Relaxed structures: P63/mmc Mg(0001) on P4/nmm ZrSiS(001)

16 cells of Mg(0001) on 11 of ZrSiS(001), with [5-720] along [130]; the film is strained by +2.1% and −1.1% in the plane and −0.1% along its normal. The learned potential PET-MAD placed the film on the substrate, for up to three pairs of terminations. DFT then relaxed up to 6 Å on each side of the interface, with the rest of the substrate held and the rest of the film rigid, and the same atoms of each slab alone.

The interface (Mg80S44Si44Zr44), relaxed in r2SCAN+rVV10:
212
Lattice="3.5438 10.6314 0 -10.6314 7.0876 0 0 0 40.32" pbc="T T F"
S -5.315 3.546 6.741
S -1.771 3.546 6.741
S -8.859 7.09 6.741
S -5.315 7.09 6.741
S -1.771 7.09 6.741
S 1.773 7.09 6.741
S -8.859 10.634 6.741
S -5.315 10.634 6.741
S -1.771 10.634 6.741
S 1.773 10.634 6.741
S -5.315 14.177 6.741
Zr 0.002 1.774 7.697
Zr -7.086 5.317 7.697
Zr -3.542 5.317 7.697
Zr 0.002 5.317 7.697
Zr -7.086 8.861 7.697
Zr -3.542 8.861 7.697
Zr 0.002 8.861 7.697
Zr -7.086 12.405 7.697
Zr -3.542 12.405 7.697
Zr 0.002 12.405 7.697
Zr -7.086 15.949 7.697
Si -0.002 0.001 9.858
Si -1.772 1.772 9.858
Si -3.546 3.545 9.858
Si -0.002 3.544 9.858
Si -5.316 5.316 9.858
Si -1.772 5.316 9.858
Si 1.772 5.315 9.858
Si -7.09 7.088 9.858
Si -3.546 7.088 9.858
Si -0.002 7.088 9.858
Si -8.86 8.859 9.858
Si -5.316 8.859 9.858
Si -1.772 8.859 9.858
Si 1.772 8.859 9.858
Si -7.09 10.632 9.858
Si -3.546 10.632 9.858
Si -0.002 10.632 9.858
Si -5.316 12.403 9.858
Si -1.772 12.403 9.858
Si -7.09 14.176 9.858
Si -3.546 14.176 9.858
Si -5.316 15.947 9.858
Zr -5.316 3.544 12.019
Zr -1.772 3.544 12.019
Zr -8.86 7.088 12.019
Zr -5.316 7.088 12.019
Zr -1.772 7.088 12.019
Zr 1.772 7.088 12.019
Zr -8.86 10.631 12.019
Zr -5.316 10.631 12.019
Zr -1.772 10.631 12.019
Zr 1.772 10.631 12.019
Zr -5.316 14.175 12.019
S 0 1.772 12.903
S -7.088 5.316 12.903
S -3.544 5.316 12.903
S 0 5.316 12.903
S -7.088 8.86 12.903
S -3.544 8.86 12.903
S 0 8.859 12.903
S -7.088 12.403 12.903
S -3.544 12.403 12.903
S 0 12.403 12.903
S -7.088 15.947 12.903
S -5.316 3.544 14.886
S -1.772 3.544 14.886
S -8.86 7.088 14.886
S -5.316 7.088 14.886
S -1.772 7.088 14.886
S 1.772 7.088 14.886
S -8.86 10.631 14.886
S -5.316 10.631 14.886
S -1.772 10.631 14.886
S 1.772 10.631 14.886
S -5.316 14.175 14.886
Zr 0 1.772 15.77
Zr -7.088 5.316 15.77
Zr -3.544 5.316 15.77
Zr 0 5.316 15.77
Zr -7.088 8.86 15.77
Zr -3.544 8.86 15.77
Zr 0 8.859 15.77
Zr -7.088 12.403 15.77
Zr -3.544 12.403 15.77
Zr 0 12.403 15.77
Zr -7.088 15.947 15.77
Si -1.768 1.771 17.946
Si -3.545 3.547 17.943
Si 0.003 3.539 17.95
Si -1.772 5.316 17.948
Si 0 7.084 17.939
Si 1.778 8.855 17.949
Si -0.002 10.631 17.935
Si -5.319 5.321 17.962
Si -10.625 7.084 17.959
Si -7.087 7.089 17.966
Si -3.545 7.092 17.955
Si -8.858 8.854 17.966
Si -5.315 8.865 17.972
Si -1.776 8.86 17.951
Si -7.083 10.631 17.965
Si -3.546 10.635 17.965
Si -8.855 12.397 17.956
Si -5.314 12.405 17.981
Si -1.777 12.407 17.956
Si -7.081 14.174 17.965
Si -3.546 14.177 17.969
Si -5.316 15.944 17.978
Zr -1.777 3.545 20.073
Zr -5.305 3.554 20.087
Zr -8.856 7.078 20.108
Zr -5.312 7.101 20.1
Zr -1.763 7.087 20.076
Zr 1.762 7.076 20.075
Zr -8.86 10.616 20.092
Zr -5.313 10.641 20.114
Zr -1.756 10.633 20.078
Zr 1.758 10.628 20.067
Zr -5.313 14.175 20.118
S 0.011 8.851 21.021
S 0.008 12.408 21.026
S -0.027 1.738 21.146
S -3.531 5.334 21.081
S 0.001 5.292 21.067
S -7.061 5.332 21.182
S -7.093 8.865 21.161
S -3.514 8.884 21.165
S -7.126 12.399 21.19
S -3.497 12.42 21.215
S -7.139 15.93 21.206
Mg -8.488 8.287 23.334
Mg -5.592 9.372 23.313
Mg 2.876 10.459 23.315
Mg -5.379 12.546 23.255
Mg -5.165 15.748 23.268
Mg -0.486 2.946 23.364
Mg -3.181 4.524 23.422
Mg -0.3 6.039 23.421
Mg -5.84 6.27 23.417
Mg -2.99 7.629 23.381
Mg -2.808 10.753 23.369
Mg -8.254 11.388 23.4
Mg -2.562 13.836 23.445
Mg -7.992 14.453 23.374
Mg -0.093 9.083 23.462
Mg 0.148 12.103 23.46
Mg -1.563 1.39 25.917
Mg -1.358 4.485 25.941
Mg -6.927 4.899 25.933
Mg 1.52 5.834 25.926
Mg -4.025 6.207 25.946
Mg -9.547 6.69 25.883
Mg -6.692 8.004 25.906
Mg 1.754 8.935 25.91
Mg -3.81 9.303 25.924
Mg -9.333 9.806 25.919
Mg -6.45 11.1 25.884
Mg -3.602 12.412 25.932
Mg -6.218 14.206 25.875
Mg -4.259 3.125 25.961
Mg -1.163 7.584 25.956
Mg -0.958 10.678 25.955
Mg -0.519 2.853 28.487
Mg -3.177 4.624 28.487
Mg -0.298 5.953 28.487
Mg -5.835 6.396 28.487
Mg -2.956 7.725 28.487
Mg -8.493 8.168 28.487
Mg -0.077 9.054 28.487
Mg -5.614 9.497 28.487
Mg 2.803 10.383 28.487
Mg -2.734 10.826 28.487
Mg -8.272 11.269 28.487
Mg 0.145 12.155 28.487
Mg -5.392 12.598 28.487
Mg -2.513 13.927 28.487
Mg -8.05 14.37 28.487
Mg -5.171 15.699 28.487
Mg -1.59 1.365 31.077
Mg -4.248 3.137 31.077
Mg -1.369 4.466 31.077
Mg -6.906 4.909 31.077
Mg 1.51 5.795 31.077
Mg -4.027 6.238 31.077
Mg -9.564 6.681 31.077
Mg -1.147 7.567 31.077
Mg -6.685 8.01 31.077
Mg 1.732 8.896 31.077
Mg -3.805 9.339 31.077
Mg -9.342 9.782 31.077
Mg -0.926 10.668 31.077
Mg -6.463 11.111 31.077
Mg -3.584 12.439 31.077
Mg -6.242 14.211 31.077
Mg -0.52 2.851 33.688
Mg -3.178 4.623 33.688
Mg -0.299 5.952 33.688
Mg -5.836 6.395 33.688
Mg -2.957 7.724 33.688
Mg -8.494 8.167 33.688
Mg -0.077 9.053 33.688
Mg -5.614 9.496 33.688
Mg 2.802 10.382 33.688
Mg -2.735 10.825 33.688
Mg -8.272 11.268 33.688
Mg 0.144 12.154 33.688
Mg -5.393 12.597 33.688
Mg -2.514 13.926 33.688
Mg -8.051 14.368 33.688
Mg -5.171 15.697 33.688

The strained slab of P63/mmc Mg(0001) alone (Mg80), relaxed in r2SCAN+rVV10:
80
Lattice="3.5438 10.6314 0 -10.6314 7.0876 0 0 0 24" pbc="T T F"
Mg -0.511 2.849 6.809
Mg -3.169 4.623 6.806
Mg -0.289 5.952 6.807
Mg -5.826 6.394 6.803
Mg -2.947 7.723 6.807
Mg -8.486 8.165 6.805
Mg -0.067 9.053 6.803
Mg -5.605 9.496 6.805
Mg 2.813 10.381 6.804
Mg -2.726 10.825 6.803
Mg -8.261 11.267 6.806
Mg 0.155 12.153 6.803
Mg -5.383 12.597 6.803
Mg -2.502 13.925 6.806
Mg -8.042 14.369 6.802
Mg -5.162 15.697 6.804
Mg -1.588 1.365 9.413
Mg -4.243 3.137 9.414
Mg -1.363 4.468 9.413
Mg -6.904 4.908 9.412
Mg 1.516 5.794 9.415
Mg -4.023 6.239 9.415
Mg -9.563 6.681 9.413
Mg -1.142 7.569 9.414
Mg -6.679 8.007 9.412
Mg 1.736 8.898 9.413
Mg -3.799 9.34 9.413
Mg -9.336 9.781 9.415
Mg -0.922 10.671 9.412
Mg -6.457 11.109 9.415
Mg -3.579 12.44 9.412
Mg -6.24 14.212 9.411
Mg -0.508 2.853 11.997
Mg -3.166 4.625 11.997
Mg -0.286 5.954 11.997
Mg -5.823 6.397 11.997
Mg -2.944 7.726 11.997
Mg -8.481 8.169 11.997
Mg -0.065 9.055 11.997
Mg -5.602 9.498 11.997
Mg 2.815 10.384 11.997
Mg -2.723 10.827 11.997
Mg -8.26 11.27 11.997
Mg 0.157 12.156 11.997
Mg -5.38 12.599 11.997
Mg -2.501 13.928 11.997
Mg -8.038 14.37 11.997
Mg -5.159 15.699 11.997
Mg -1.579 1.366 14.587
Mg -4.236 3.138 14.587
Mg -1.357 4.467 14.587
Mg -6.894 4.91 14.587
Mg 1.522 5.796 14.587
Mg -4.015 6.239 14.587
Mg -9.552 6.681 14.587
Mg -1.136 7.567 14.587
Mg -6.673 8.01 14.587
Mg 1.744 8.896 14.587
Mg -3.793 9.339 14.587
Mg -9.331 9.782 14.587
Mg -0.914 10.668 14.587
Mg -6.451 11.111 14.587
Mg -3.572 12.44 14.587
Mg -6.23 14.212 14.587
Mg -0.508 2.852 17.198
Mg -3.166 4.624 17.198
Mg -0.287 5.953 17.198
Mg -5.824 6.396 17.198
Mg -2.945 7.725 17.198
Mg -8.482 8.168 17.198
Mg -0.065 9.053 17.198
Mg -5.603 9.496 17.198
Mg 2.814 10.383 17.198
Mg -2.723 10.825 17.198
Mg -8.26 11.268 17.198
Mg 0.156 12.154 17.198
Mg -5.381 12.597 17.198
Mg -2.502 13.926 17.198
Mg -8.039 14.369 17.198
Mg -5.16 15.698 17.198
